Relaxed point defects in In2TeSe2 (Cc)

Each is one defect in a periodic cell, named by the atoms that it adds and removes. Nearby atoms may have rearranged, and its site needn't be the most stable one. Unless it was free, the lattice is the bulk crystal's, which may come from another functional.

Se in place of one In atom (In19Se21Te10, charge +1), loosely relaxed in r2SCAN:
50
Lattice="-9.798 0 6.7342 -8.6585 6.3953 -6.864 -8.6585 -6.3953 -6.864" pbc="T T T"
In -18.506 -1.075 -10.403
Se -12.286 -3.313 -9.564
Se -12.474 1.023 -9.534
Se -19.825 1.098 -9.518
Te -15.986 -1.043 -9.367
In -8.732 -5.423 -6.894
In -12.377 -3.159 -6.941
In -19.746 1.071 -6.888
In -12.261 1.088 -6.892
In -16.089 3.309 -6.861
Se -8.809 3.581 -6.818
Se -9.814 -3.115 -6.188
Se -17.177 -3.02 -6.169
Se -21.108 -1.058 -6.166
Se -13.779 -0.993 -6.249
Se -10.455 5.414 -6.16
Se -13.561 3.269 -6.095
Te -24.719 0.833 -5.841
Te -9.818 1.329 -5.588
Te -17.417 1.335 -5.322
In -13.477 -1.097 -3.608
In -6.143 3.124 -3.607
In -20.934 3.168 -3.621
In -17.244 -3.224 -3.527
In -9.811 -3.193 -3.55
In -20.845 -1.098 -3.529
In -6.052 -1.146 -3.419
In -13.608 3.156 -3.439
Te -10.789 -0.657 -3.046
Se -18.322 2.886 -3.037
Se -14.686 -3.303 -2.759
Se -14.853 0.935 -2.679
Se -7.453 0.983 -2.677
Se -11.076 3.163 -2.655
Se -7.328 -3.36 -2.618
Te -18.369 -1.002 -2.379
Te -14.74 5.389 -2.365
Te -3.545 -0.998 -2.348
In -14.938 -3.342 -0.113
In -7.255 1.143 -0.05
In -14.562 0.877 -0.023
In -11.083 3.157 -0.024
Se -12.372 -3.124 0.597
Se -8.772 -0.923 0.646
Se -15.811 3.051 0.552
Se -16.154 -1.133 0.685
Te -12.042 0.827 1.015
Te -4.786 1.02 1.11
In -8.51 -1.097 3.286
Se -9.968 0.978 4.055

Te in place of one In atom (In19Se20Te11, charge +3), relaxed in r2SCAN:
50
Lattice="-9.798 0 6.7342 -8.6585 6.3953 -6.864 -8.6585 -6.3953 -6.864" pbc="T T T"
In -18.616 -0.967 -10.515
Te -15.787 -0.648 -10.229
Se -12.243 -3.251 -9.505
Se -19.831 1.151 -9.463
Se -12.458 1.074 -9.4
In -8.938 -5.464 -6.983
In -12.373 -3.129 -6.866
In -19.67 1.022 -6.83
In -12.301 1.112 -6.75
In -16.063 3.269 -6.806
Te -8.692 3.517 -6.833
Te -24.709 0.148 -6.371
Se -17.206 -2.978 -6.173
Se -13.818 -0.997 -6.214
Se -10.64 5.43 -6.225
Se -9.767 -3.121 -6.132
Se -21.104 -1.056 -6.081
Se -13.552 3.327 -5.956
Te -9.86 1.121 -5.432
Te -17.345 1.266 -5.352
In -6.007 3.134 -3.675
In -13.512 -1.106 -3.588
In -9.794 -3.162 -3.48
In -17.212 -3.116 -3.517
In -20.941 3.19 -3.518
In -6.067 -1.07 -3.378
In -20.803 -1.018 -3.445
In -13.616 3.191 -3.279
Te -10.817 -0.627 -2.993
Se -18.299 2.98 -2.92
Se -14.679 -3.341 -2.711
Se -14.87 0.941 -2.653
Se -7.447 1.131 -2.691
Se -7.303 -3.278 -2.586
Se -11.053 3.27 -2.592
Te -14.774 5.65 -2.51
Te -3.519 -0.875 -2.419
Te -18.33 -0.927 -2.313
In -14.919 -3.551 -0.031
In -14.52 0.581 -0.04
In -7.29 1.189 -0.042
In -11.12 3.148 0.046
Se -15.742 2.795 0.497
Se -8.776 -0.929 0.577
Se -12.413 -3.237 0.696
Se -16.182 -1.354 0.727
Te -12.035 0.776 1.056
Te -4.821 1.031 1.121
In -8.627 -1.022 3.208
Se -10.01 1.092 3.986

Te in place of one In atom (In19Se20Te11, charge +1), loosely relaxed in r2SCAN:
50
Lattice="-9.798 0 6.7342 -8.6585 6.3953 -6.864 -8.6585 -6.3953 -6.864" pbc="T T T"
In -18.526 -1.041 -10.393
Se -12.264 -3.316 -9.543
Se -12.47 1.013 -9.508
Se -19.851 1.121 -9.52
Te -15.968 -1.025 -9.422
In -8.772 -5.375 -6.89
In -12.394 -3.147 -6.921
In -19.715 1.052 -6.886
In -12.284 1.077 -6.863
In -16.098 3.266 -6.877
Se -9.828 -3.061 -6.189
Se -17.17 -3.016 -6.184
Se -21.125 -1.063 -6.171
Se -13.819 -0.998 -6.248
Se -13.558 3.277 -6.1
Se -10.53 5.526 -6.117
Te -24.754 0.838 -5.853
Te -9.823 1.2 -5.55
Te -17.371 1.261 -5.417
In -13.503 -1.103 -3.617
In -6.117 3.099 -3.558
In -20.946 3.16 -3.602
In -17.232 -3.217 -3.541
In -9.82 -3.187 -3.549
In -20.839 -1.097 -3.538
In -6.054 -1.152 -3.422
In -13.613 3.178 -3.445
Te -10.816 -0.641 -3.039
Se -18.339 2.929 -2.969
Se -14.682 -3.316 -2.758
Se -14.853 0.944 -2.688
Se -7.466 0.977 -2.69
Se -7.33 -3.358 -2.641
Se -11.084 3.184 -2.645
Te -18.357 -0.985 -2.408
Te -3.549 -0.988 -2.354
Te -14.762 5.391 -2.346
In -14.937 -3.354 -0.11
In -14.508 0.799 -0.054
In -7.287 1.133 -0.055
Te -18.448 3.62 -0.136
In -11.079 3.167 -0.014
Se -12.379 -3.162 0.621
Se -8.775 -0.949 0.637
Se -15.684 3.012 0.592
Se -16.156 -1.137 0.681
Te -12.027 0.839 1.038
Te -4.819 1.023 1.089
In -8.52 -1.085 3.274
Se -9.963 1.004 4.052

In in place of one Se atom (In21Se19Te10, charge +1), loosely relaxed in r2SCAN:
50
Lattice="-9.798 0 6.7342 -8.6585 6.3953 -6.864 -8.6585 -6.3953 -6.864" pbc="T T T"
In -18.564 -1.039 -10.373
Se -20.027 1.051 -9.65
Se -12.184 -3.278 -9.477
Se -12.553 0.965 -9.485
Te -16.08 -0.877 -9.135
In -19.751 1.013 -7.029
In -16.029 3.176 -6.99
In -8.739 -5.396 -6.838
In -12.341 -3.197 -6.849
In -12.197 1.044 -6.847
Te -17.09 0.703 -6.312
Se -17.163 -3.113 -6.158
Se -9.781 -3.083 -6.116
Se -21.084 -1.105 -6.13
Se -13.527 3.23 -6.085
Se -10.331 5.432 -6.116
Se -13.654 -1.036 -6.042
Te -9.653 1.067 -5.904
Te -24.685 0.778 -5.788
In -21.09 3.171 -3.563
In -17.276 -3.206 -3.508
In -9.902 -3.2 -3.477
In -20.78 -1.043 -3.468
In -6.126 -0.977 -3.456
In -13.574 3.01 -3.462
In -6.045 3.366 -3.513
In -13.473 -1.141 -3.376
Se -18.538 3.068 -2.952
Se -7.326 -3.243 -2.766
Se -7.518 1.174 -2.812
Se -14.735 -3.403 -2.736
Se -11.03 3.092 -2.71
Se -14.918 0.947 -2.598
Te -18.269 -0.899 -2.443
Te -10.967 -0.974 -2.335
Te -3.67 -0.999 -2.266
Te -14.801 5.236 -2.284
In -18.544 3.433 -0.27
In -7.301 1.093 -0.171
In -14.847 -3.318 -0.101
In -11.033 3.152 -0.055
In -14.556 1.232 0.092
In -15.861 4.029 0.195
Se -8.725 -1.065 0.633
Se -16.017 -1.014 0.647
Se -12.315 -3.21 0.661
Te -12.013 0.854 1.02
Te -4.856 0.932 1.001
In -8.631 -1.118 3.273
Se -9.965 1.01 4.11

In in place of one Se atom (In21Se19Te10, charge +3), relaxed in r2SCAN:
50
Lattice="-9.798 0 6.7342 -8.6585 6.3953 -6.864 -8.6585 -6.3953 -6.864" pbc="T T T"
In -18.457 -1.129 -10.239
Se -12.537 0.983 -9.559
Se -12.167 -3.265 -9.47
Se -19.935 0.966 -9.513
Te -15.935 -0.964 -9.253
In -9.6 3.438 -7.168
In -12.364 -3.197 -6.86
In -19.59 1.043 -6.919
In -12.414 1.023 -6.904
In -16.111 3.287 -6.879
In -8.712 -5.219 -6.798
Se -13.887 -1.088 -6.31
Se -17.179 -3.036 -6.241
Se -21.005 -1.092 -6.063
Se -13.557 3.276 -6.079
Se -9.851 -2.968 -5.984
Se -10.284 5.604 -5.971
Te -9.868 1.092 -5.856
Te -17.179 1.072 -5.661
Te -24.738 0.913 -5.602
In -13.696 -1.231 -3.729
In -21.064 3.153 -3.708
In -17.288 -3.193 -3.588
In -5.975 3.304 -3.63
In -6.052 -1.036 -3.546
In -13.563 2.98 -3.464
In -20.74 -1.039 -3.382
In -9.986 -3.217 -3.341
Se -7.433 1.152 -2.951
Se -14.752 -3.522 -2.912
Se -18.505 3.119 -2.842
Se -7.431 -3.151 -2.656
Se -11.033 3.019 -2.68
Se -14.925 0.882 -2.641
Te -11.296 -0.919 -2.416
Te -3.609 -1.062 -2.293
Te -18.242 -0.955 -2.34
Te -14.769 5.251 -2.301
In -13.68 -0.005 -0.486
In -14.83 -3.53 -0.262
In -7.285 1.173 -0.247
In -11.046 3.072 -0.054
Se -12.325 -3.211 0.548
Se -15.851 -1.192 0.509
In -15.124 4.581 0.51
Se -8.758 -0.898 0.66
Te -4.83 0.882 0.9
Te -12.257 1.138 1.454
In -8.638 -1.024 3.295
Se -9.985 1.066 4.172

In in place of one Se atom (In21Se19Te10, charge -1), relaxed in r2SCAN:
50
Lattice="-9.798 0 6.7342 -8.6585 6.3953 -6.864 -8.6585 -6.3953 -6.864" pbc="T T T"
In -18.459 -1.031 -10.347
Se -19.954 1.031 -9.572
Se -12.56 0.984 -9.55
Se -12.229 -3.244 -9.52
Te -16.093 -0.916 -9.022
In -12.285 -3.183 -6.917
In -19.656 1.037 -6.949
In -12.265 1.068 -6.906
In -16.051 3.194 -6.944
In -8.684 -5.344 -6.848
Se -17.17 -3.067 -6.171
Se -13.68 -1.067 -6.176
Se -9.766 -3.059 -6.095
Se -21.05 -1.084 -6.14
Se -13.524 3.285 -6.121
Se -10.266 5.485 -6.084
Te -9.776 1.076 -5.88
Te -24.659 0.922 -5.835
Te -17.214 1.039 -5.736
In -6.066 3.579 -3.675
In -21.124 3.209 -3.626
In -17.285 -3.217 -3.537
In -9.877 -3.226 -3.457
In -13.421 -1.198 -3.544
In -20.785 -1.05 -3.484
In -6.154 -0.931 -3.476
In -13.597 3.041 -3.493
Se -18.613 3.137 -2.897
Se -14.743 -3.402 -2.776
Se -14.877 0.846 -2.847
Se -7.476 1.241 -2.811
Se -7.322 -3.218 -2.718
Se -11.057 3.134 -2.727
Te -18.291 -0.939 -2.405
Te -10.988 -1.02 -2.338
Te -3.701 -0.986 -2.283
Te -14.858 5.153 -2.139
In -14.525 1.13 -0.163
In -7.252 1.167 -0.201
In -18.561 3.424 -0.228
In -14.879 -3.252 -0.14
In -11.042 3.144 -0.075
In -15.86 3.512 0.236
Se -12.348 -3.184 0.617
Se -16.042 -1.008 0.616
Se -8.624 -0.976 0.68
Te -11.991 0.786 0.879
Te -4.82 0.993 1.016
In -8.625 -1.095 3.318
Se -10.01 1.029 4.095

In in place of one Se atom (In21Se19Te10, charge -3), relaxed in r2SCAN:
50
Lattice="-9.798 0 6.7342 -8.6585 6.3953 -6.864 -8.6585 -6.3953 -6.864" pbc="T T T"
In -18.456 -1.027 -10.338
Se -12.567 0.975 -9.601
Se -12.358 -3.277 -9.505
Se -19.931 1.044 -9.526
Te -16.121 -1.035 -8.992
In -12.207 1.019 -6.957
In -12.265 -3.273 -6.902
In -19.583 1.071 -6.895
In -16.008 3.175 -6.942
In -8.614 -5.456 -6.827
Se -21.023 -1.06 -6.191
Se -13.635 -1.108 -6.186
Se -13.468 3.253 -6.189
Se -9.704 -3.162 -6.077
Se -17.186 -3.11 -6.119
Te -24.493 0.706 -6.073
Se -10.196 5.395 -6.072
Te -9.741 1.047 -5.868
Te -17.123 1.008 -5.724
In -6.259 3.368 -3.753
In -13.614 3.03 -3.566
In -21.084 3.189 -3.628
In -17.322 -3.255 -3.497
In -13.482 -1.161 -3.55
In -20.878 -1.129 -3.515
In -9.874 -3.229 -3.449
In -6.21 -0.953 -3.437
Se -14.869 0.9 -2.757
Se -18.618 3.099 -2.779
Se -14.792 -3.312 -2.72
Se -7.32 -3.293 -2.724
Se -11.091 3.148 -2.735
Se -7.598 1.105 -2.649
Te -14.78 5.331 -2.57
Te -18.391 -0.991 -2.394
Te -11.016 -1.012 -2.381
Te -3.721 -1.007 -2.306
In -7.302 1.062 -0.075
In -11.049 3.127 -0.083
In -18.234 3.349 -0.057
In -14.981 -3.136 -0.038
In -14.64 1.388 -0.01
In -15.512 4.037 0.261
Se -12.322 -3.17 0.623
Se -8.753 -1.085 0.642
Se -16.133 -0.822 0.697
Te -12.039 0.809 0.89
Te -4.847 0.962 1.127
In -8.693 -1.178 3.28
Se -10.031 0.972 4.118

In in place of one Se atom (In21Se19Te10, charge +2, atomic moments summing to 0.6 μB), relaxed in r2SCAN:
50
Lattice="-9.798 0 6.7342 -8.6585 6.3953 -6.864 -8.6585 -6.3953 -6.864" pbc="T T T"
In -18.544 -1.097 -10.33
Se -12.17 -3.216 -9.472
Se -19.986 0.998 -9.506
Se -12.544 1.037 -9.531
Te -16.038 -0.983 -9.236
In -12.317 -3.121 -6.874
In -19.588 0.99 -6.891
In -12.229 1.137 -6.898
In -16.052 3.263 -6.893
In -8.809 -5.271 -6.764
Se -13.77 -0.982 -6.324
Se -17.178 -3.088 -6.211
Se -21.054 -1.064 -6.109
Se -13.516 3.318 -6.056
Se -10.325 5.463 -6.084
Se -9.824 -2.964 -5.958
Te -17.066 0.941 -5.864
Te -9.69 1.074 -5.894
Te -24.794 0.837 -5.624
In -13.726 -1.219 -3.744
In -17.325 -3.201 -3.561
In -6.08 -1.015 -3.581
In -21.058 3.216 -3.603
In -5.986 3.323 -3.612
In -20.765 -0.986 -3.465
In -13.592 2.993 -3.441
In -10.003 -3.217 -3.313
Se -14.775 -3.512 -2.898
Se -7.441 1.152 -2.892
Se -18.516 3.126 -2.9
Se -7.437 -3.134 -2.677
Se -11.061 3.039 -2.681
Se -14.937 0.876 -2.625
Te -11.323 -0.903 -2.411
Te -18.29 -0.952 -2.346
Te -3.677 -0.973 -2.297
Te -14.805 5.235 -2.235
In -13.639 -0.058 -0.496
In -18.586 3.435 -0.253
In -14.817 -3.592 -0.235
In -7.241 1.14 -0.224
In -11.069 3.137 -0.045
In -15.913 4.404 0.367
Se -15.835 -1.235 0.475
Se -12.328 -3.262 0.618
Se -8.711 -0.936 0.662
Te -4.789 0.992 0.991
Te -12.292 1.178 1.444
In -8.634 -1.047 3.298
Se -9.991 1.048 4.187

In in place of one Te atom (In21Se20Te9, charge +1), relaxed in r2SCAN:
50
Lattice="-9.798 0 6.7342 -8.6585 6.3953 -6.864 -8.6585 -6.3953 -6.864" pbc="T T T"
In -15.218 1.272 -11.845
In -18.524 -1.064 -10.438
Te -15.83 -0.674 -9.664
Se -19.902 1.029 -9.602
Se -12.312 -3.258 -9.549
Se -12.433 1.019 -9.507
In -16 3.085 -6.974
In -12.481 -3.187 -6.902
In -19.634 1.058 -6.95
In -8.728 3.121 -6.873
In -8.712 -5.481 -6.776
In -12.253 0.974 -6.837
Se -9.934 -3.115 -6.222
Se -21.151 -0.994 -6.197
Se -13.465 3.239 -6.187
Se -10.248 5.194 -6.173
Se -17.234 -3.184 -6.118
Se -13.807 -1.038 -6.093
Te -17.12 0.841 -5.932
Te -9.772 0.872 -5.728
In -10.029 -3.156 -3.6
In -20.804 -1.073 -3.568
In -20.907 3.209 -3.551
In -6.116 3.229 -3.577
In -6.076 -0.926 -3.528
In -13.522 3.144 -3.528
In -17.257 -3.298 -3.446
In -13.557 -1.168 -3.43
Se -7.407 -3.202 -2.891
Se -14.935 1.017 -2.783
Se -18.388 3.042 -2.785
Se -7.533 1.153 -2.709
Se -10.964 3.102 -2.689
Se -14.761 -3.371 -2.515
Te -18.32 -0.98 -2.471
Te -14.643 5.432 -2.52
Te -11.059 -0.974 -2.347
Te -3.641 -0.972 -2.32
In -14.687 1.072 -0.157
In -7.309 1.022 -0.051
In -11.124 3.213 -0.044
In -14.724 -3.305 0.207
Se -15.942 3.338 0.534
Se -8.722 -1.137 0.607
Se -16.141 -1.008 0.609
Se -12.11 -3.076 0.687
Te -12.249 0.984 1.047
Te -4.873 0.998 1.151
In -8.497 -1.142 3.283
Se -9.947 0.927 4.133

In in place of one Te atom (In21Se20Te9, charge +3), relaxed in r2SCAN:
50
Lattice="-9.798 0 6.7342 -8.6585 6.3953 -6.864 -8.6585 -6.3953 -6.864" pbc="T T T"
In -15.261 0.992 -11
In -18.623 -1.174 -10.346
Se -12.621 0.988 -9.756
Se -12.339 -3.378 -9.615
Se -19.979 0.951 -9.544
Te -16.085 -1.048 -9.144
In -12.3 -3.311 -6.964
In -12.37 1.072 -7.03
In -19.573 0.786 -6.939
In -8.773 3.22 -6.851
In -16.093 3.141 -6.845
In -8.349 -5.325 -6.53
Se -13.724 -1.083 -6.403
Se -21.163 -1.204 -6.296
Se -13.516 3.3 -6.232
Se -17.278 -3.278 -6.122
Se -9.77 -3.086 -6.068
Se -10.027 5.425 -6.088
Te -17.059 0.779 -5.891
Te -9.872 0.89 -5.934
In -13.719 -0.94 -3.816
In -20.887 -1.199 -3.677
In -6 -0.993 -3.592
In -13.58 3.211 -3.572
In -10.134 -3.21 -3.473
In -6.207 3.11 -3.493
In -20.937 3.217 -3.526
In -17.276 -3.208 -3.438
Se -15.083 1.141 -2.868
Se -14.675 -3.183 -2.815
Se -11.041 2.939 -2.786
Se -7.501 -3.146 -2.725
Se -7.566 0.972 -2.738
Se -18.416 3.074 -2.74
Te -14.631 5.506 -2.524
Te -18.479 -0.967 -2.432
Te -11.384 -1.006 -2.274
Te -3.626 -0.995 -2.265
In -13.673 -2.081 -0.589
In -14.856 1.252 -0.219
In -7.273 0.965 -0.056
In -11.113 3.007 -0.123
Se -15.94 -1.122 0.487
Se -16.028 3.454 0.621
Se -8.79 -1.079 0.694
Se -11.871 -3.313 0.784
Te -12.424 0.864 0.989
Te -4.826 0.973 1.149
In -8.512 -1.102 3.366
Se -9.777 1.004 4.429

In in place of one Te atom (In21Se20Te9, charge -1), relaxed in r2SCAN:
50
Lattice="-9.798 0 6.7342 -8.6585 6.3953 -6.864 -8.6585 -6.3953 -6.864" pbc="T T T"
In -18.553 -1.074 -10.429
Se -19.91 1.046 -9.594
Se -12.365 -3.221 -9.538
Se -12.447 1.08 -9.501
Te -16.081 -0.989 -9.204
In -16.034 3.152 -7.01
In -12.35 -3.134 -6.882
In -19.622 1.138 -6.948
In -8.733 3.229 -6.858
In -12.208 1.092 -6.841
Se -17.231 -3.122 -6.227
Se -9.826 -3.144 -6.176
Se -21.116 -0.959 -6.223
Se -13.725 -0.968 -6.167
Se -10.159 5.307 -6.161
Se -13.519 3.305 -6.148
Te -17.123 0.934 -5.866
Te -9.698 0.899 -5.826
In -24.361 0.482 -5.081
In -20.901 3.248 -3.657
In -17.281 -3.254 -3.566
In -9.957 -3.166 -3.578
In -20.868 -1.046 -3.578
In -6.086 -1.029 -3.558
In -13.556 -1.069 -3.509
In -13.653 3.241 -3.499
In -6.238 3.183 -3.464
Se -7.366 -3.279 -2.834
Se -14.78 -3.246 -2.782
Se -18.396 3.125 -2.78
Se -7.578 1.026 -2.728
Se -14.969 1.074 -2.745
Se -11.109 3.107 -2.745
Te -18.382 -0.985 -2.493
Te -14.751 5.528 -2.461
Te -11.062 -0.963 -2.388
Te -3.649 -0.993 -2.334
In -18.061 -5.437 -0.05
In -14.717 1.088 -0.104
In -7.306 1.059 -0.089
In -11.129 3.226 -0.105
In -14.916 -3.539 0.002
Se -12.134 -3.039 0.612
Se -8.736 -1.065 0.607
Se -16.137 -0.991 0.593
Se -15.966 3.378 0.639
Te -4.809 0.982 0.98
Te -12.262 1.051 1.081
In -8.577 -1.032 3.268
Se -9.995 1.02 4.056

In in place of one Te atom (In21Se20Te9, charge -3), relaxed in r2SCAN:
50
Lattice="-9.798 0 6.7342 -8.6585 6.3953 -6.864 -8.6585 -6.3953 -6.864" pbc="T T T"
In -18.455 -1.104 -10.421
Se -12.463 1.026 -9.67
Se -19.857 1.018 -9.622
Se -12.363 -3.228 -9.496
Te -15.978 -0.976 -9.232
In -19.586 1.081 -6.985
In -12.293 1.087 -6.98
In -16.012 3.173 -6.965
In -8.757 3.199 -6.874
In -12.401 -3.1 -6.83
Se -20.991 -1.065 -6.277
Se -13.509 3.261 -6.343
Se -17.174 -3.158 -6.206
Se -9.885 -3.091 -6.15
Se -10.061 5.342 -6.163
Se -13.781 -0.97 -6.144
Te -9.797 0.894 -5.872
Te -17.119 0.946 -5.845
In -24.247 0.198 -5.498
In -20.881 3.183 -3.723
In -9.969 -3.141 -3.558
In -20.841 -1.091 -3.632
In -6.087 -1.09 -3.551
In -17.285 -3.248 -3.538
In -13.631 -1.023 -3.458
In -13.835 3.756 -3.513
In -6.243 3.122 -3.418
Se -14.774 -3.287 -2.812
Se -7.417 -3.27 -2.777
Se -18.382 3.18 -2.791
Se -11.075 3.151 -2.811
Se -7.572 0.959 -2.667
Se -14.894 1.139 -2.731
Te -3.565 -0.971 -2.506
Te -18.359 -0.939 -2.535
Te -11.088 -0.943 -2.398
Te -15.125 5.901 -1.688
In -11.033 3.121 -0.229
In -14.698 0.966 -0.149
In -18.014 -5.321 -0.043
In -14.934 -3.646 -0.01
In -7.274 1.015 -0.027
Se -12.114 -3.104 0.55
Se -16.156 -1.062 0.609
Se -16.001 3.18 0.694
Se -8.683 -1.05 0.804
Te -4.734 0.891 0.918
Te -12.252 1.062 1.084
In -8.583 -0.87 3.494
Se -10.159 1.155 4.098

In in place of one Te atom (In21Se20Te9, charge +2, atomic moments summing to 0.6 μB), loosely relaxed in r2SCAN:
50
Lattice="-9.798 0 6.7342 -8.6585 6.3953 -6.864 -8.6585 -6.3953 -6.864" pbc="T T T"
In -15.031 0.979 -11.229
In -18.612 -1.144 -10.405
Se -12.355 -3.349 -9.581
Se -19.996 0.95 -9.556
Se -12.488 0.979 -9.591
Te -16.086 -1.003 -9.223
In -19.555 0.798 -6.959
In -12.348 -3.258 -6.936
In -12.273 1.067 -6.918
In -16.074 3.128 -6.905
In -8.779 3.235 -6.822
Se -13.761 -1.035 -6.377
Se -17.261 -3.231 -6.165
Se -21.138 -1.175 -6.241
Se -13.512 3.295 -6.199
Se -9.851 -3.069 -6.086
Se -10.112 5.39 -6.14
Te -17.078 0.823 -5.845
Te -9.776 0.888 -5.84
In -13.748 -0.952 -3.801
In -20.843 -1.181 -3.613
In -6.037 -1.04 -3.574
In -17.281 -3.27 -3.486
In -10.131 -3.224 -3.497
In -6.226 3.129 -3.468
In -20.916 3.2 -3.458
In -13.61 3.226 -3.547
Se -14.681 -3.207 -2.818
Se -7.505 -3.198 -2.762
Se -15.086 1.134 -2.835
Se -11.07 3.002 -2.76
Se -7.57 0.969 -2.741
Se -18.395 3.06 -2.719
Te -14.702 5.479 -2.461
Te -18.41 -1.019 -2.422
Te -11.405 -1.029 -2.266
Te -3.65 -0.99 -2.272
In -13.665 -2.109 -0.576
In -14.841 1.256 -0.191
In -7.295 0.979 -0.068
In -11.118 3.028 -0.102
In -18.163 -5.336 0.043
Se -15.928 -1.114 0.492
Se -16.019 3.451 0.643
Se -8.768 -1.095 0.669
Se -11.919 -3.346 0.83
Te -12.411 0.877 1.03
Te -4.843 0.963 1.105
In -8.55 -1.093 3.34
Se -9.929 0.987 4.218
